Relaxed crystal structures

UBe2C2 (P-3m1), relaxed in r2SCAN:
{"group": "P-3m1", "cell": {"a": 3.242, "c": 5.664}, "sites": [["U", "1a", 0, 0, 0], ["C", "2d", "1/3", "2/3", 0.2848], ["Be", "2d", "1/3", "2/3", 0.6123]]}

Be2UN2 (P-3m1), relaxed in r2SCAN:
{"group": "P-3m1", "cell": {"a": 3.013, "c": 5.949}, "sites": [["U", "1a", 0, 0, 0], ["N", "2d", "1/3", "2/3", 0.3157], ["Be", "2d", "1/3", "2/3", 0.6136]]}

U2TaC2 (C2/m), relaxed in r2SCAN:
{"group": "C2/m", "cell": {"a": 5.595, "b": 3.167, "c": 8.138, "beta": 98.26}, "sites": [["U", "4i", 0.4032, 0, 0.3512], ["Ta", "2a", 0, 0, 0], ["C", "4i", 0.3009, 0, 0.8419]]}

U2TaC2 (C2/m), no spin, relaxed in r2SCAN:
{"group": "C2/m", "cell": {"a": 5.584, "b": 3.159, "c": 8.153, "beta": 98.2}, "sites": [["U", "4i", 0.4024, 0, 0.3509], ["Ta", "2a", 0, 0, 0], ["C", "4i", 0.3011, 0, 0.842]]}

UTa2C2 (P-3m1), relaxed in r2SCAN:
{"group": "P-3m1", "cell": {"a": 3.167, "c": 8.15}, "sites": [["U", "1a", 0, 0, 0], ["C", "2d", "1/3", "2/3", 0.2015], ["Ta", "2d", "1/3", "2/3", 0.6569]]}

UFe2C2 (P-3m1), relaxed in r2SCAN:
{"group": "P-3m1", "cell": {"a": 3.467, "c": 5.704}, "sites": [["U", "1a", 0, 0, 0], ["C", "2d", "1/3", "2/3", 0.2788], ["Fe", "2d", "1/3", "2/3", 0.6305]]}

URe2C2 (P-3m1), relaxed in r2SCAN:
{"group": "P-3m1", "cell": {"a": 3.022, "c": 7.941}, "sites": [["U", "1a", 0, 0, 0], ["C", "2d", "1/3", "2/3", 0.2186], ["Re", "2d", "1/3", "2/3", 0.6377]]}

UW2C2 (P-3m1), relaxed in r2SCAN:
{"group": "P-3m1", "cell": {"a": 3.078, "c": 7.987}, "sites": [["U", "1a", 0, 0, 0], ["C", "2d", "1/3", "2/3", 0.2127], ["W", "2d", "1/3", "2/3", 0.6473]]}

UTa2N2 (R-3m), relaxed in r2SCAN:
{"group": "R-3m", "cell": {"a": 3.141, "c": 24.151}, "sites": [["U", "3a", 0, 0, 0], ["Ta", "6c", 0, 0, 0.2163], ["N", "6c", 0, 0, 0.4025]]}

UTi2N2 (P-3m1), relaxed in r2SCAN:
{"group": "P-3m1", "cell": {"a": 3.092, "c": 7.945}, "sites": [["U", "1a", 0, 0, 0], ["N", "2d", "1/3", "2/3", 0.2113], ["Ti", "2d", "1/3", "2/3", 0.6608]]}

UV2N2 (R-3m), relaxed in r2SCAN:
{"group": "R-3m", "cell": {"a": 2.995, "c": 22.9}, "sites": [["U", "3a", 0, 0, 0], ["V", "6c", 0, 0, 0.2157], ["N", "6c", 0, 0, 0.408]]}

UTc2C2 (P-3m1), relaxed in r2SCAN:
{"group": "P-3m1", "cell": {"a": 3.047, "c": 7.81}, "sites": [["U", "1a", 0, 0, 0], ["C", "2d", "1/3", "2/3", 0.2209], ["Tc", "2d", "1/3", "2/3", 0.643]]}
